Relaxed structures: Ru(0001) on ZrSiO4(101) (zircon structure)

The metal film is strained to fit the substrate, and the learned potential PET-MAD placed it. DFT then relaxed the substrate's upper half and the film's two nearest planes, with the rest of the film rigid.

The substrate's slab alone (48 O, 12 Si and 12 Zr atoms), relaxed in r2SCAN+rVV10:
72
Lattice="5.5476 0 0 0.7091 15.924 0 0 0 27.0313" pbc="T T F"
O 4.968 -0.001 5.5
O 1.8 3.21 5.5
O 3.356 5.307 5.5
O 5.735 8.518 5.5
O 1.743 10.615 5.5
O 4.122 13.826 5.5
Zr 0.808 1.458 5.588
Zr 4.743 6.766 5.588
Zr 3.13 12.074 5.588
O 4.733 2.661 5.89
O 3.12 7.969 5.89
O 1.507 13.277 5.89
Si 2.102 4.612 6.243
Si 0.489 9.92 6.243
Si 4.424 15.228 6.243
O 2.374 0.297 6.271
O 0.762 5.605 6.271
O 4.696 10.913 6.271
Si 4.793 2.615 7.475
Si 3.18 7.924 7.475
Si 1.567 13.232 7.475
O 0.576 1.629 7.636
O 4.511 6.937 7.636
O 2.898 12.245 7.636
O 2.226 4.519 7.909
O 0.613 9.827 7.909
O 4.548 15.135 7.909
O 3.516 2.037 8.271
O 4.976 4.005 8.271
O 1.903 7.345 8.271
O 3.363 9.313 8.271
O 5.838 12.653 8.271
O 1.75 14.621 8.271
Zr 2.096 0.502 8.592
Zr 0.483 5.811 8.592
Zr 4.418 11.118 8.592
Zr 3.175 3.815 9.66
Zr 1.562 9.123 9.66
Zr 5.497 14.431 9.66
O 0.327 0.287 9.989
O 1.787 2.258 9.989
O 4.261 5.596 9.989
O 5.722 7.566 9.989
O 2.648 10.904 9.989
O 4.109 12.874 9.989
O 1.461 5.085 10.377
O 5.396 10.393 10.377
O 3.783 15.702 10.377
O 4.717 2.672 10.63
O 3.104 7.98 10.63
O 1.491 13.288 10.63
Si 0.501 1.685 10.777
Si 4.436 6.993 10.777
Si 2.823 12.301 10.777
O 2.923 4.001 12.004
O 1.31 9.309 12.004
O 5.245 14.617 12.004
Si 1.589 4.991 12.053
Si 5.523 10.299 12.053
Si 3.91 15.607 12.053
O 0.568 1.635 12.363
O 4.503 6.943 12.363
O 2.89 12.251 12.363
Zr 4.494 2.837 12.671
Zr 2.881 8.145 12.671
Zr 1.268 13.453 12.671
O 3.501 1.086 12.787
O 0.333 4.296 12.787
O 1.888 6.394 12.787
O 4.267 9.604 12.787
O 5.823 11.702 12.787
O 2.655 14.912 12.787

The strained film alone (56 Ru atoms), relaxed in r2SCAN+rVV10:
56
Lattice="5.5476 0 0 0.7091 15.924 0 0 0 27.0313" pbc="T T F"
Ru 0.583 1.295 15.167
Ru 3.357 1.295 15.167
Ru 1.873 3.57 15.167
Ru 4.647 3.57 15.167
Ru 0.39 5.845 15.167
Ru 3.163 5.845 15.167
Ru 1.68 8.119 15.167
Ru 4.453 8.119 15.167
Ru 2.97 10.394 15.167
Ru 5.744 10.394 15.167
Ru 1.486 12.669 15.167
Ru 4.26 12.669 15.167
Ru 2.776 14.944 15.167
Ru 5.55 14.944 15.167
Ru 1.964 2.026 17.217
Ru 4.738 2.026 17.217
Ru 0.48 4.301 17.217
Ru 3.254 4.301 17.217
Ru 1.77 6.576 17.217
Ru 4.544 6.576 17.217
Ru 3.06 8.851 17.217
Ru 5.834 8.851 17.217
Ru 1.576 11.126 17.217
Ru 4.35 11.126 17.217
Ru 2.867 13.401 17.217
Ru 5.64 13.401 17.217
Ru 1.383 15.675 17.217
Ru 4.157 15.675 17.217
Ru 0.587 1.293 19.343
Ru 3.361 1.293 19.343
Ru 1.877 3.568 19.343
Ru 4.651 3.568 19.343
Ru 0.394 5.843 19.343
Ru 3.167 5.843 19.343
Ru 1.684 8.118 19.343
Ru 4.458 8.118 19.343
Ru 2.974 10.393 19.343
Ru 5.748 10.393 19.343
Ru 1.49 12.667 19.343
Ru 4.264 12.667 19.343
Ru 2.78 14.942 19.343
Ru 5.554 14.942 19.343
Ru 1.942 2.051 21.471
Ru 4.716 2.051 21.471
Ru 0.458 4.326 21.471
Ru 3.232 4.326 21.471
Ru 1.748 6.601 21.471
Ru 4.522 6.601 21.471
Ru 3.038 8.876 21.471
Ru 5.812 8.876 21.471
Ru 1.555 11.151 21.471
Ru 4.328 11.151 21.471
Ru 2.845 13.426 21.471
Ru 5.619 13.426 21.471
Ru 1.361 15.7 21.471
Ru 4.135 15.7 21.471
